Relaxed surfaces of LiTi2O4 (Fd-3m)

Miller indices refer to the conventional cell with roughly a = 8.4 Å. A slab's termination, or an adsorbate's site, needn't be the most stable one. Unless it was free, the lattice is the bulk crystal's, which may come from another functional.

A (100) slab with H added as an adsorbate (HLi4O16Ti8, net moment 0.3 μB), relaxed in RPBE with the first 14 atoms held:
29
Lattice="6.0265 0 0 0 6.0265 0 0 0 22.268" pbc="T T F"
O 0.251 3.013 6.102
O 2.762 3.013 6.102
O 0.223 0 6.347
O 2.79 0 6.347
Ti 1.507 1.578 6.349
Ti 1.507 4.449 6.349
Li 4.52 3.013 6.986
O 1.507 1.35 8.231
O 1.507 4.676 8.231
Ti 0 0 8.341
Ti 3.013 0 8.341
O 4.52 1.35 8.452
O 4.52 4.676 8.452
Li 1.507 3.013 9.407
O 3.192 0 10.367
O 5.904 0 10.394
Ti 4.579 1.495 10.443
Ti 4.579 4.531 10.443
O 3.141 3.013 10.522
O 5.851 3.013 10.574
Li 1.561 0 11.632
Ti 2.962 3.013 12.378
O 4.46 1.678 12.5
O 4.46 4.349 12.5
O 1.511 1.741 12.689
Ti 0.144 3.013 12.722
O 1.511 4.286 12.689
Li 4.582 0 13.309
H 5.762 3.013 14.439
